Relaxed crystal structures

ScCuSb2 (P4/nmm), relaxed in r2SCAN+rVV10:
{"group": "P4/nmm", "origin": 2, "cell": {"a": 4.177, "c": 9.483}, "sites": [["Sc", "2c", 0.25, 0.25, 0.255], ["Cu", "2a", 0.75, 0.25, 0], ["Sb", "2b", 0.75, 0.25, 0.5], ["Sb", "2c", 0.25, 0.25, 0.8317]]}

LaCuBi2 (I4/mmm), relaxed in r2SCAN+rVV10:
{"group": "I4/mmm", "cell": {"a": 4.57, "c": 20.217}, "sites": [["La", "4e", 0, 0, 0.1305], ["Cu", "4d", 0, 0.5, 0.25], ["Bi", "4c", 0, 0.5, 0], ["Bi", "4e", 0, 0, 0.3248]]}

YAuAs2 (P4/nmm), relaxed in r2SCAN+rVV10:
{"group": "P4/nmm", "origin": 2, "cell": {"a": 3.981, "c": 10.167}, "sites": [["Y", "2c", 0.25, 0.25, 0.2701], ["Au", "2a", 0.75, 0.25, 0], ["As", "2b", 0.75, 0.25, 0.5], ["As", "2c", 0.25, 0.25, 0.8097]]}

LaCuSb2 (Cmcm), relaxed in r2SCAN+rVV10:
{"group": "Cmcm", "cell": {"a": 4.502, "b": 39.022, "c": 4.501}, "sites": [["La", "4c", 0, 0.4522, 0.25], ["La", "4c", 0, 0.1824, 0.25], ["Cu", "4c", 0, 0.3492, 0.25], ["Cu", "4c", 0, 0.75, 0.25], ["Sb", "4c", 0, 0.0282, 0.25], ["Sb", "4c", 0, 0.8853, 0.25], ["Sb", "4c", 0, 0.6147, 0.25], ["Sb", "4c", 0, 0.2852, 0.25]]}

LaCuP2 (I4/mmm), relaxed in r2SCAN+rVV10:
{"group": "I4/mmm", "cell": {"a": 3.835, "c": 20.388}, "sites": [["La", "4e", 0, 0, 0.1163], ["Cu", "4d", 0, 0.5, 0.25], ["P", "4c", 0, 0.5, 0], ["P", "4e", 0, 0, 0.3185]]}

AcAuBi2 (P4/nmm), relaxed in r2SCAN+rVV10:
{"group": "P4/nmm", "origin": 2, "cell": {"a": 4.783, "c": 10.324}, "sites": [["Ac", "2c", 0.25, 0.25, 0.2359], ["Au", "2a", 0.75, 0.25, 0], ["Bi", "2b", 0.75, 0.25, 0.5], ["Bi", "2c", 0.25, 0.25, 0.8294]]}

AcAuBi2 (I4/mmm), relaxed in r2SCAN+rVV10:
{"group": "I4/mmm", "cell": {"a": 4.804, "c": 40.904}, "sites": [["Ac", "4e", 0, 0, 0.0653], ["Ac", "4e", 0, 0, 0.3164], ["Au", "8g", 0, 0.5, 0.1246], ["Bi", "4c", 0, 0.5, 0], ["Bi", "4d", 0, 0.5, 0.25], ["Bi", "4e", 0, 0, 0.4176], ["Bi", "4e", 0, 0, 0.1676]]}

AcCuBi2 (P4/nmm), relaxed in r2SCAN+rVV10:
{"group": "P4/nmm", "origin": 2, "cell": {"a": 4.648, "c": 10.462}, "sites": [["Ac", "2c", 0.25, 0.25, 0.239], ["Cu", "2a", 0.75, 0.25, 0], ["Bi", "2b", 0.75, 0.25, 0.5], ["Bi", "2c", 0.25, 0.25, 0.8585]]}

AcCuBi2 (P4/nmm), relaxed in PBEsol:
{"group": "P4/nmm", "origin": 2, "cell": {"a": 4.64, "c": 10.231}, "sites": [["Ac", "2c", 0.25, 0.25, 0.2361], ["Cu", "2a", 0.75, 0.25, 0], ["Bi", "2b", 0.75, 0.25, 0.5], ["Bi", "2c", 0.25, 0.25, 0.855]]}
